Relaxed structures from a DFT study of one H2O molecule on free-standing graphene with a ten-atom hole (two fused rings) whose 8 rim atoms each carry one H

They can include metastable forms, forms that only their symmetry keeps from distorting, and reference structures, such as a clean host or a free molecule. Many lattices were held, and may come from another functional. Learned potentials proposed many of the starting structures, and made any amorphous part.

A sheet (86 C, 10 H and 1 O atoms), relaxed in r2SCAN+rVV10:
97
Lattice="14.7362 8.508 0 -14.7362 8.508 0 0 0 14" pbc="T T F"
H -0.972 1.913 6.045
H 12.591 8.39 6.045
H -12.59 8.625 5.992
H 0.972 15.099 5.992
C -3.09 1.783 6.114
C -1.884 2.495 6.097
C -1.848 3.877 6.145
C -10.418 6.014 6.132
C -11.646 6.723 6.075
C -11.631 8.125 6.054
C -9.209 8.146 6.147
C 10.454 8.169 6.145
C -10.453 8.845 6.115
C 11.631 8.888 6.096
C -10.442 10.295 6.145
C 0.599 12.403 6.146
C 3.075 12.41 6.148
C 1.848 13.137 6.116
C 1.884 14.518 6.055
H 2.184 1.967 6.192
C -4.318 2.492 6.159
C 3.117 2.509 6.173
H 0.614 2.873 6.207
C -6.756 3.9 6.184
C -4.304 3.904 6.172
C 3.085 3.901 6.182
C 5.529 3.901 6.168
C 0.617 3.952 6.187
C -7.981 4.606 6.179
C -5.532 4.613 6.184
C -3.075 4.604 6.169
C -0.598 4.611 6.166
C 1.837 4.62 6.187
C 4.305 4.614 6.175
C 6.76 4.608 6.172
C -7.974 6.023 6.173
C -5.527 6.024 6.185
C -3.072 6.022 6.179
C -0.612 6.03 6.17
C 1.845 6.034 6.18
C 4.303 6.036 6.179
C 6.759 6.03 6.176
C 9.206 6.021 6.17
C -9.203 6.732 6.151
C -6.755 6.732 6.181
C -4.297 6.729 6.184
C -1.842 6.736 6.174
C 0.615 6.737 6.176
C 3.077 6.743 6.18
C 5.528 6.741 6.179
C 7.98 6.733 6.173
C 10.442 6.718 6.167
C -4.3 8.149 6.182
C -1.843 8.147 6.177
C -6.759 8.151 6.177
C 0.613 8.157 6.174
C 3.075 8.158 6.178
C 5.528 8.156 6.182
C 7.984 8.157 6.179
C -7.984 8.856 6.164
C -5.528 8.858 6.18
C -3.075 8.856 6.18
C -0.613 8.857 6.174
C 1.843 8.867 6.172
C 4.3 8.865 6.18
C 6.759 8.863 6.184
C 9.209 8.867 6.169
C -7.98 10.281 6.161
C -5.528 10.273 6.177
C -3.077 10.271 6.18
C -0.615 10.277 6.17
C 1.843 10.278 6.163
C 4.297 10.285 6.178
C 6.755 10.282 6.186
C 9.203 10.282 6.172
C -9.206 10.993 6.156
C -6.759 10.984 6.171
C -4.302 10.978 6.18
C -1.845 10.98 6.177
C 0.612 10.984 6.158
C 3.072 10.992 6.166
C 5.527 10.99 6.181
C 7.974 10.991 6.184
C -6.759 12.406 6.172
C -4.304 12.4 6.18
C -1.837 12.394 6.184
C 5.532 12.402 6.174
C -5.528 13.113 6.175
C -3.085 13.113 6.189
C -0.616 13.062 6.174
C 4.304 13.11 6.152
H -0.613 14.141 6.191
C -3.116 14.505 6.191
H -2.184 15.047 6.215
O 0.006 17 7.397
H 14.097 8.871 8.008
H 0.686 16.601 7.955

A sheet (86 C, 10 H and 1 O atoms), relaxed in r2SCAN+rVV10:
97
Lattice="14.7362 8.508 0 -14.7362 8.508 0 0 0 14" pbc="T T F"
H -0.973 1.923 5.862
H 12.583 8.387 5.862
C -3.09 1.785 5.985
C -1.885 2.499 5.954
C -1.848 3.88 6.049
C 11.628 8.89 5.954
C -4.317 2.493 6.076
H 0.613 2.874 6.144
C -4.303 3.905 6.111
C 0.616 3.953 6.137
C -3.074 4.606 6.104
C -0.598 4.613 6.098
C -3.071 6.023 6.141
C -0.611 6.032 6.131
C 9.207 6.022 6.133
C -1.842 6.737 6.142
C 7.981 6.734 6.142
C 10.443 6.72 6.103
C 7.985 8.159 6.141
C 10.453 8.17 6.051
C 9.21 8.869 6.105
C 9.203 10.283 6.112
C -3.116 14.508 6.147
C 3.117 2.51 6.232
C -6.754 3.901 6.173
C 3.085 3.902 6.203
C 5.529 3.902 6.196
C -7.979 4.607 6.203
C -5.531 4.613 6.157
C 1.837 4.621 6.174
C 4.305 4.615 6.194
C 6.76 4.609 6.179
C -10.417 6.015 6.237
C -7.973 6.024 6.214
C -5.526 6.025 6.177
C 1.845 6.036 6.171
C 4.303 6.037 6.184
C 6.76 6.031 6.166
C -11.645 6.724 6.239
C -9.201 6.733 6.23
C -6.753 6.733 6.201
C -4.296 6.731 6.168
C 0.615 6.739 6.16
C 3.077 6.744 6.184
C 5.529 6.742 6.177
C -11.631 8.126 6.236
C -9.208 8.148 6.231
C -1.842 8.148 6.168
C -6.758 8.152 6.206
C -4.299 8.15 6.181
C 0.614 8.159 6.179
C 3.075 8.159 6.191
C 5.529 8.157 6.18
H -12.594 8.623 6.228
C -10.453 8.846 6.236
C -7.983 8.858 6.217
C -5.528 8.859 6.194
C -3.074 8.857 6.179
C -0.612 8.858 6.181
C 1.844 8.868 6.194
C 4.301 8.866 6.193
C 6.76 8.864 6.167
C -10.442 10.297 6.229
C -7.98 10.282 6.208
C -5.527 10.274 6.192
C -3.076 10.273 6.188
C -0.614 10.278 6.199
C 1.843 10.28 6.209
C 4.298 10.286 6.206
C 6.756 10.283 6.177
C -9.206 10.994 6.211
C -6.758 10.985 6.194
C -4.302 10.98 6.187
C -1.844 10.981 6.198
C 0.613 10.985 6.213
C 3.074 10.993 6.218
C 5.528 10.991 6.201
C 7.975 10.992 6.157
C -6.759 12.407 6.179
C -4.304 12.402 6.176
C -1.836 12.395 6.21
C 0.599 12.404 6.232
C 3.076 12.411 6.232
C 5.534 12.402 6.214
C -5.528 13.115 6.162
C -3.084 13.115 6.181
C -0.616 13.064 6.237
C 1.849 13.138 6.237
C 4.305 13.111 6.23
C 1.884 14.521 6.235
H -2.183 15.05 6.16
H 0.973 15.106 6.224
H 2.184 1.97 6.26
H -0.614 14.142 6.264
O 14.629 8.545 7.396
H 13.873 8.997 7.796
H 0.416 16.724 8.138

A sheet (86 C, 10 H and 1 O atoms), relaxed in r2SCAN+rVV10:
97
Lattice="14.7362 8.508 0 -14.7362 8.508 0 0 0 14" pbc="T T F"
H -14.292 8.281 5.853
H -0.847 0.536 6.191
O -0.092 0.085 6.593
H 2.187 1.982 7.708
C 3.12 2.522 7.739
C -10.413 6.027 7.733
C -11.642 6.735 7.735
C -9.197 6.744 7.739
C -11.628 8.138 7.741
C -9.205 8.159 7.739
C -10.449 8.858 7.736
C -10.438 10.308 7.744
C 0.603 12.416 7.744
C 3.08 12.423 7.741
C -0.613 13.076 7.74
C 1.853 13.15 7.737
C 4.309 13.123 7.74
H -0.611 14.154 7.71
C 1.888 14.533 7.741
H 0.616 2.885 7.838
C -6.75 3.912 7.801
C 3.089 3.914 7.773
C 5.532 3.914 7.781
C 0.62 3.964 7.846
C -7.976 4.619 7.767
C -5.528 4.625 7.82
C 1.84 4.633 7.805
C 4.308 4.627 7.784
C 6.763 4.621 7.8
C -7.969 6.035 7.755
C -5.522 6.037 7.797
C -3.068 6.035 7.84
C 1.849 6.047 7.809
C 4.306 6.049 7.794
C 6.763 6.043 7.815
C -6.749 6.745 7.769
C -4.292 6.742 7.809
C -1.838 6.749 7.84
C 7.984 6.746 7.842
C 0.619 6.75 7.821
C 3.081 6.755 7.795
C 5.532 6.754 7.802
C -6.754 8.164 7.766
C -4.295 8.162 7.796
C -1.839 8.16 7.813
C 0.617 8.17 7.801
C 3.079 8.171 7.787
C 5.533 8.169 7.798
C 7.988 8.17 7.842
H -12.59 8.635 7.756
C -7.979 8.869 7.754
C -5.524 8.871 7.781
C -3.07 8.869 7.8
C -0.608 8.87 7.799
C 1.847 8.88 7.784
C 4.304 8.878 7.783
C 6.763 8.875 7.811
C -7.976 10.294 7.766
C -5.524 10.286 7.785
C -3.072 10.285 7.793
C -0.611 10.29 7.78
C 1.847 10.291 7.767
C 4.301 10.297 7.768
C 6.76 10.295 7.799
C -9.202 11.006 7.764
C -6.755 10.997 7.783
C -4.298 10.992 7.793
C -1.841 10.993 7.783
C 0.616 10.997 7.764
C 3.077 11.005 7.756
C 5.532 11.002 7.771
C 7.979 11.004 7.821
C -6.755 12.419 7.801
C -4.3 12.414 7.808
C -1.833 12.408 7.771
C 5.538 12.414 7.756
C -5.524 13.127 7.822
C -3.08 13.127 7.804
C -3.112 14.52 7.843
H -2.18 15.062 7.832
H 0.977 15.118 7.756
C -4.314 2.505 7.911
C -4.299 3.917 7.871
C -1.845 3.892 7.942
C -3.071 4.617 7.881
C -0.595 4.624 7.888
C -0.608 6.043 7.853
C 9.21 6.034 7.854
C 10.446 6.732 7.887
C 10.456 8.182 7.943
C 9.213 8.88 7.882
C 9.207 10.295 7.872
C -3.087 1.797 8.012
C -1.882 2.512 8.046
C 11.631 8.902 8.047
H -0.97 1.936 8.147
H 12.586 8.4 8.147
